Relaxed surfaces of Mn3Fe2As2S (I4/mmm)

Miller indices refer to the conventional cell with roughly a = 3.7 Å, c = 17.4 Å. A slab's termination, or an adsorbate's site, needn't be the most stable one. Unless it was free, the lattice is the bulk crystal's, which may come from another functional.

A (001) slab (4 As, 4 Fe, 6 Mn and 2 S atoms, net moment 2 μB), relaxed in r2SCAN with the first 6 atoms held:
16
Lattice="3.7147 0 0 0 3.7147 0 0 0 29.7911" pbc="T T F"
Fe 1.857 0 11.624
Fe 0 1.857 11.624
As 1.857 1.857 13.341
Mn 0 0 13.682
S 0 0 16.109
Mn 1.857 1.857 16.109
S 1.857 1.857 7.067
Mn 0 0 7.385
Mn 1.857 1.857 9.461
As 0 0 9.951
Mn 0 0 18.539
As 1.857 1.857 18.873
Fe 1.857 0 20.587
Fe 0 1.857 20.587
As 0 0 22.422
Mn 1.857 1.857 22.529
